Relaxed structures from a DFT study of the reaction NH2* + H* → NH3(g) (recombinative desorption) at two neighbouring top atoms (Ga-NH2 and Ga-H) on otherwise H-covered GaN(0001), with one Sc atom in the nearest like top site that isn't bonded to the site

They can include metastable forms and reference structures, such as a clean host or a free molecule. Learned potentials proposed many of the starting structures, and made any amorphous part.

A slab (B3F9Ga47H19N49Sc), relaxed in r2SCAN+rVV10 with the first 45 atoms held:
128
Lattice="11.0051 0 0 -5.5026 9.5307 0 0 0 25" pbc="T T F"
F 3.091 1.156 6
F 8.459 2.099 6
F -0.544 3.099 6
F -2.412 4.332 6
F 2.956 5.276 6
F 4.958 6.276 6
F 3.091 7.509 6
F -2.546 8.453 6
F -0.544 9.453 6
B 3.668 0 6.457
B -1.834 3.177 6.457
B 3.668 6.354 6.457
H 9.171 0 6.987
H 0.917 1.588 6.987
H 6.42 1.588 6.987
H 3.668 3.177 6.987
H 0.917 4.765 6.987
H 6.42 4.765 6.987
H -1.834 6.354 6.987
H -4.585 7.942 6.987
H 0.917 7.942 6.987
N 3.668 0 7.997
N 9.171 0 7.997
N 0.917 1.588 7.997
N 6.42 1.588 7.997
N -1.834 3.177 7.997
N 3.668 3.177 7.997
N 0.917 4.765 7.997
N 6.42 4.765 7.997
N -1.834 6.354 7.997
N 3.668 6.354 7.997
N -4.585 7.942 7.997
N 0.917 7.942 7.997
Ga 1.834 0 8.635
Ga 7.337 0 8.635
Ga -0.917 1.588 8.635
Ga 4.586 1.588 8.635
Ga 1.834 3.177 8.635
Ga 7.337 3.177 8.635
Ga -0.917 4.765 8.635
Ga 4.585 4.765 8.635
Ga -3.668 6.354 8.635
Ga 1.834 6.354 8.635
Ga -0.917 7.942 8.635
Ga 4.585 7.942 8.635
N 1.822 0.003 10.578
N 7.341 0 10.564
N -0.915 1.585 10.578
N 4.588 1.592 10.582
N 1.831 3.18 10.567
N 7.335 3.181 10.573
N -0.91 4.765 10.576
N 4.589 4.765 10.582
N -3.666 6.353 10.565
N 1.828 6.351 10.586
N -0.911 7.931 10.579
N 4.582 7.948 10.582
Ga 9.171 0.008 11.239
Ga 0.911 1.597 11.233
Ga 6.433 1.592 11.219
Ga -1.833 3.177 11.229
Ga 3.662 3.182 11.218
Ga 0.912 4.763 11.244
Ga 6.424 4.764 11.228
Ga -1.831 6.341 11.228
Ga 3.665 6.356 11.226
Ga 0.924 7.947 11.226
Ga 6.416 7.939 11.217
Ga -1.84 9.52 11.202
N 6.442 1.593 13.149
N 9.165 0.016 13.179
N 0.913 1.612 13.172
N 3.663 3.181 13.158
N 9.169 3.177 13.173
N 0.914 4.754 13.188
N 6.429 4.771 13.164
N -1.833 6.328 13.161
N 3.663 6.356 13.199
N 6.414 7.934 13.151
N 0.93 7.958 13.166
N -1.848 9.506 13.16
Ga 4.605 1.587 13.717
Ga 1.786 0.005 13.774
Ga 7.343 3.184 13.839
Ga 4.608 4.747 13.788
Ga -3.66 6.358 13.836
Ga 1.797 6.354 13.809
Ga -0.901 7.895 13.772
Ga 4.595 7.978 13.802
Ga 7.338 0.018 13.874
Ga -0.92 1.602 13.856
Ga 1.841 3.179 13.87
Ga -0.921 4.748 13.868
N 4.564 1.547 15.641
N -3.651 6.385 15.747
N -0.899 7.901 15.731
N -3.715 9.526 15.735
N 7.328 0.031 15.799
N -0.899 1.594 15.777
N 1.876 3.182 15.817
N 7.32 3.22 15.763
N -0.901 4.755 15.796
N 4.601 4.761 15.77
N 1.803 6.368 15.782
N 4.598 7.966 15.767
Ga -1.866 9.483 15.943
Ga 3.659 6.369 16.031
Ga 3.716 3.139 16.397
Ga 9.172 0.029 16.502
Ga 0.916 1.598 16.515
Ga -1.823 3.176 16.492
Ga 0.916 4.754 16.539
Ga 6.463 4.836 16.482
Ga -1.834 6.332 16.509
Ga -4.572 7.928 16.51
Ga 0.919 7.979 16.494
Sc 6.356 1.686 16.678
H 9.017 3.074 18.045
H 6.426 4.859 18.04
H 9.126 0.011 18.061
H 1.008 1.551 18.068
N 4.649 2.662 18.069
H 0.996 4.787 18.091
H -1.832 6.408 18.057
H -4.585 7.961 18.059
H 0.835 8.063 18.054
H 4.079 2.032 18.632
H 4.888 3.435 18.684

A slab (B3F9Ga47H16N48Sc), relaxed in r2SCAN+rVV10 with the first 45 atoms held:
124
Lattice="11.0051 0 0 -5.5026 9.5307 0 0 0 25" pbc="T T F"
F 3.091 1.156 6
F 8.459 2.099 6
F -0.544 3.099 6
F -2.412 4.332 6
F 2.956 5.276 6
F 4.958 6.276 6
F 3.091 7.509 6
F -2.546 8.453 6
F -0.544 9.453 6
B 3.668 0 6.457
B -1.834 3.177 6.457
B 3.668 6.354 6.457
H 9.171 0 6.987
H 0.917 1.588 6.987
H 6.42 1.588 6.987
H 3.668 3.177 6.987
H 0.917 4.765 6.987
H 6.42 4.765 6.987
H -1.834 6.354 6.987
H -4.585 7.942 6.987
H 0.917 7.942 6.987
N 3.668 0 7.997
N 9.171 0 7.997
N 0.917 1.588 7.997
N 6.42 1.588 7.997
N -1.834 3.177 7.997
N 3.668 3.177 7.997
N 0.917 4.765 7.997
N 6.42 4.765 7.997
N -1.834 6.354 7.997
N 3.668 6.354 7.997
N -4.585 7.942 7.997
N 0.917 7.942 7.997
Ga 1.834 0 8.635
Ga 7.337 0 8.635
Ga -0.917 1.588 8.635
Ga 4.586 1.588 8.635
Ga 1.834 3.177 8.635
Ga 7.337 3.177 8.635
Ga -0.917 4.765 8.635
Ga 4.585 4.765 8.635
Ga -3.668 6.354 8.635
Ga 1.834 6.354 8.635
Ga -0.917 7.942 8.635
Ga 4.585 7.942 8.635
N 1.824 0.002 10.585
N -0.913 1.584 10.582
N 4.59 1.593 10.579
N 1.832 3.179 10.571
N 7.332 3.181 10.571
N -0.912 4.77 10.575
N 4.589 4.765 10.578
N -3.667 6.352 10.566
N 1.829 6.353 10.583
N -0.912 7.932 10.579
N 4.583 7.944 10.582
N 1.836 9.53 10.563
Ga 9.169 0 11.23
Ga 0.915 1.597 11.238
Ga 6.43 1.592 11.221
Ga -1.836 3.182 11.216
Ga 3.67 3.183 11.218
Ga 0.912 4.769 11.237
Ga 6.42 4.764 11.233
Ga -1.834 6.345 11.232
Ga 3.666 6.35 11.232
Ga 0.921 7.945 11.228
Ga 6.415 7.934 11.218
Ga -1.832 9.525 11.205
N 6.441 1.593 13.148
N 9.161 0.001 13.169
N 0.919 1.606 13.199
N -1.836 3.184 13.158
N 3.674 3.183 13.15
N 0.913 4.768 13.177
N 6.424 4.769 13.165
N -1.839 6.335 13.166
N 3.663 6.35 13.199
N 6.413 7.925 13.158
N 0.921 7.955 13.168
N -1.835 9.516 13.166
Ga -3.687 9.507 13.745
Ga 4.609 1.606 13.764
Ga 10.051 1.598 13.801
Ga 1.872 3.219 13.846
Ga 7.341 3.187 13.83
Ga 4.608 4.736 13.838
Ga 1.802 6.361 13.817
Ga -0.907 7.901 13.791
Ga 4.59 7.962 13.81
Ga 7.33 0.013 13.86
Ga -0.921 4.755 13.862
Ga 7.339 6.344 13.853
N 4.592 1.558 15.681
N 7.339 3.209 15.745
N -0.915 7.903 15.749
N 7.345 0.012 15.784
N 10.073 1.581 15.761
N 1.866 3.209 15.801
N 4.597 4.744 15.788
N -0.914 4.762 15.783
N -3.665 6.374 15.766
N 1.801 6.366 15.788
N 4.591 7.957 15.775
N -3.698 9.509 15.758
Ga -1.833 9.513 16.016
Ga 0.92 1.626 16.051
Ga 3.663 6.334 16.057
Ga -1.837 3.2 16.488
Ga 0.898 4.761 16.542
Ga 6.429 4.803 16.499
Ga -1.849 6.328 16.52
Ga 6.414 7.899 16.527
Ga 0.912 7.968 16.497
Ga 3.663 9.526 16.505
Sc 6.374 1.654 16.625
Ga 3.699 3.12 16.832
H 9.068 3.058 18.039
H 9.145 0.035 18.062
H 0.916 4.79 18.091
H 6.483 4.752 18.053
H -1.832 6.391 18.067
H -4.595 7.996 18.074
H 0.847 8.09 18.054

A slab (B3F9Ga47H16N48Sc), relaxed in r2SCAN+rVV10 with the first 45 atoms held:
124
Lattice="11.0051 0 0 -5.5026 9.5307 0 0 0 25" pbc="T T F"
F 3.091 1.156 6
F 8.459 2.099 6
F -0.544 3.099 6
F -2.412 4.332 6
F 2.956 5.276 6
F 4.958 6.276 6
F 3.091 7.509 6
F -2.546 8.453 6
F -0.544 9.453 6
B 3.668 0 6.457
B -1.834 3.177 6.457
B 3.668 6.354 6.457
H 9.171 0 6.987
H 0.917 1.588 6.987
H 6.42 1.588 6.987
H 3.668 3.177 6.987
H 0.917 4.765 6.987
H 6.42 4.765 6.987
H -1.834 6.354 6.987
H -4.585 7.942 6.987
H 0.917 7.942 6.987
N 3.668 0 7.997
N 9.171 0 7.997
N 0.917 1.588 7.997
N 6.42 1.588 7.997
N -1.834 3.177 7.997
N 3.668 3.177 7.997
N 0.917 4.765 7.997
N 6.42 4.765 7.997
N -1.834 6.354 7.997
N 3.668 6.354 7.997
N -4.585 7.942 7.997
N 0.917 7.942 7.997
Ga 1.834 0 8.635
Ga 7.337 0 8.635
Ga -0.917 1.588 8.635
Ga 4.586 1.588 8.635
Ga 1.834 3.177 8.635
Ga 7.337 3.177 8.635
Ga -0.917 4.765 8.635
Ga 4.585 4.765 8.635
Ga -3.668 6.354 8.635
Ga 1.834 6.354 8.635
Ga -0.917 7.942 8.635
Ga 4.585 7.942 8.635
N 7.34 0.004 10.571
N 4.593 1.59 10.581
N 10.087 1.584 10.578
N 1.833 3.179 10.564
N 7.333 3.177 10.587
N -0.925 4.769 10.575
N 4.591 4.764 10.579
N 7.333 6.35 10.568
N 1.836 6.363 10.575
N -0.913 7.935 10.577
N 4.584 7.947 10.583
N -3.673 9.526 10.576
Ga 9.173 0.002 11.24
Ga 0.914 1.584 11.214
Ga 6.426 1.589 11.241
Ga -1.832 3.173 11.233
Ga 3.673 3.178 11.214
Ga 0.91 4.778 11.199
Ga 6.419 4.763 11.241
Ga -1.84 6.356 11.227
Ga 3.672 6.351 11.231
Ga 0.919 7.948 11.228
Ga 6.417 7.937 11.226
Ga -1.834 9.526 11.216
N 0.921 1.588 13.146
N 3.663 3.174 13.148
N 0.903 4.793 13.118
N 9.177 0.004 13.183
N 6.431 1.586 13.187
N -1.822 3.169 13.204
N 6.416 4.764 13.186
N 3.674 6.341 13.203
N -1.851 6.36 13.163
N 6.417 7.931 13.159
N 0.92 7.956 13.165
N -1.837 9.522 13.174
Ga -0.879 1.563 13.843
Ga 4.585 1.599 13.787
Ga 1.813 3.204 13.767
Ga 7.327 3.183 13.835
Ga 4.59 4.721 13.836
Ga -0.906 4.799 13.796
Ga 1.806 6.359 13.797
Ga -0.906 7.922 13.811
Ga 4.601 7.957 13.818
Ga -3.695 9.526 13.795
Ga 7.33 6.356 13.864
Ga 1.846 9.524 13.875
N 4.527 1.584 15.74
N 1.767 3.26 15.65
N -0.903 4.818 15.749
N 1.814 6.359 15.749
N -3.707 9.506 15.747
N -0.841 1.568 15.838
N 7.375 3.234 15.797
N 4.567 4.685 15.841
N 7.325 6.361 15.775
N -0.902 7.918 15.772
N 4.604 7.932 15.778
N 1.881 9.483 15.784
Ga -1.773 3.19 16.062
Ga 3.663 6.328 16.06
Ga -1.866 9.501 16.08
Ga 3.499 3.08 16.486
Ga 0.912 4.781 16.497
Ga -1.866 6.355 16.525
Ga 0.939 7.936 16.528
Ga 6.426 7.921 16.534
Ga 3.69 9.508 16.541
Sc 6.408 1.575 16.637
Ga 1.078 1.653 16.57
Ga 6.436 4.806 16.551
H 0.906 4.805 18.042
H 6.412 4.78 18.099
H -1.842 6.344 18.072
H 0.91 7.892 18.073
H -4.588 7.96 18.081
H 3.682 9.516 18.092
H 6.114 1.524 18.462

A slab (B3F9Ga47H16N48Sc), relaxed in r2SCAN+rVV10 with the first 45 atoms held:
124
Lattice="11.0051 0 0 -5.5026 9.5307 0 0 0 25" pbc="T T F"
F 3.091 1.156 6
F 8.459 2.099 6
F -0.544 3.099 6
F -2.412 4.332 6
F 2.956 5.276 6
F 4.958 6.276 6
F 3.091 7.509 6
F -2.546 8.453 6
F -0.544 9.453 6
B 3.668 0 6.457
B -1.834 3.177 6.457
B 3.668 6.354 6.457
H 9.171 0 6.987
H 0.917 1.588 6.987
H 6.42 1.588 6.987
H 3.668 3.177 6.987
H 0.917 4.765 6.987
H 6.42 4.765 6.987
H -1.834 6.354 6.987
H -4.585 7.942 6.987
H 0.917 7.942 6.987
N 3.668 0 7.997
N 9.171 0 7.997
N 0.917 1.588 7.997
N 6.42 1.588 7.997
N -1.834 3.177 7.997
N 3.668 3.177 7.997
N 0.917 4.765 7.997
N 6.42 4.765 7.997
N -1.834 6.354 7.997
N 3.668 6.354 7.997
N -4.585 7.942 7.997
N 0.917 7.942 7.997
Ga 1.834 0 8.635
Ga 7.337 0 8.635
Ga -0.917 1.588 8.635
Ga 4.586 1.588 8.635
Ga 1.834 3.177 8.635
Ga 7.337 3.177 8.635
Ga -0.917 4.765 8.635
Ga 4.585 4.765 8.635
Ga -3.668 6.354 8.635
Ga 1.834 6.354 8.635
Ga -0.917 7.942 8.635
Ga 4.585 7.942 8.635
N 7.336 0.002 10.569
N 4.591 1.591 10.582
N 10.089 1.585 10.58
N 1.834 3.177 10.564
N 7.333 3.175 10.583
N -0.918 4.769 10.578
N 4.59 4.763 10.58
N 1.831 6.357 10.578
N 7.336 6.353 10.566
N -0.914 7.937 10.578
N 4.586 7.947 10.579
N -3.674 9.529 10.578
Ga 9.169 0 11.23
Ga 0.917 1.588 11.222
Ga 6.423 1.588 11.24
Ga -1.834 3.177 11.227
Ga 3.669 3.178 11.221
Ga 0.916 4.768 11.216
Ga 6.422 4.765 11.23
Ga -1.837 6.355 11.226
Ga 3.669 6.354 11.224
Ga 0.918 7.945 11.228
Ga 6.418 7.939 11.224
Ga -1.834 9.528 11.219
N 0.917 4.768 13.146
N 9.166 0 13.168
N 0.921 1.592 13.158
N 6.427 1.585 13.186
N -1.829 3.178 13.193
N 3.661 3.178 13.156
N 6.425 4.769 13.169
N -1.843 6.357 13.162
N 3.669 6.352 13.189
N 0.919 7.949 13.164
N 6.419 7.933 13.159
N -1.839 9.524 13.179
Ga -0.9 1.565 13.809
Ga 4.584 1.605 13.797
Ga 1.828 3.186 13.83
Ga 7.321 3.185 13.827
Ga 4.6 4.739 13.807
Ga -0.9 4.796 13.801
Ga 1.808 6.353 13.801
Ga -0.905 7.921 13.809
Ga 4.599 7.963 13.809
Ga -3.698 9.526 13.798
Ga -3.669 6.356 13.857
Ga 1.839 9.52 13.871
N 4.522 1.593 15.748
N 1.806 3.205 15.74
N -0.9 1.566 15.777
N 7.361 3.239 15.789
N 4.603 4.739 15.774
N -0.889 4.81 15.756
N 1.815 6.341 15.755
N -3.665 6.371 15.767
N -0.904 7.919 15.769
N 4.603 7.949 15.769
N -3.711 9.512 15.76
N 1.861 9.476 15.779
Ga -1.793 3.199 16.048
Ga 3.667 6.345 16.045
Ga -1.863 9.507 16.064
Ga 0.957 1.615 16.529
Ga 3.598 3.169 16.53
Ga 0.926 4.758 16.526
Ga 6.439 4.822 16.531
Ga -1.858 6.356 16.525
Ga 0.934 7.926 16.53
Ga 6.425 7.919 16.533
Ga 3.668 9.511 16.526
Sc 6.398 1.573 16.644
H 9.187 0.013 18.075
H 0.906 4.788 18.072
H 6.399 4.785 18.079
H -1.837 6.342 18.071
H 0.911 7.863 18.073
H 6.409 7.943 18.08
H 6.149 1.423 18.468
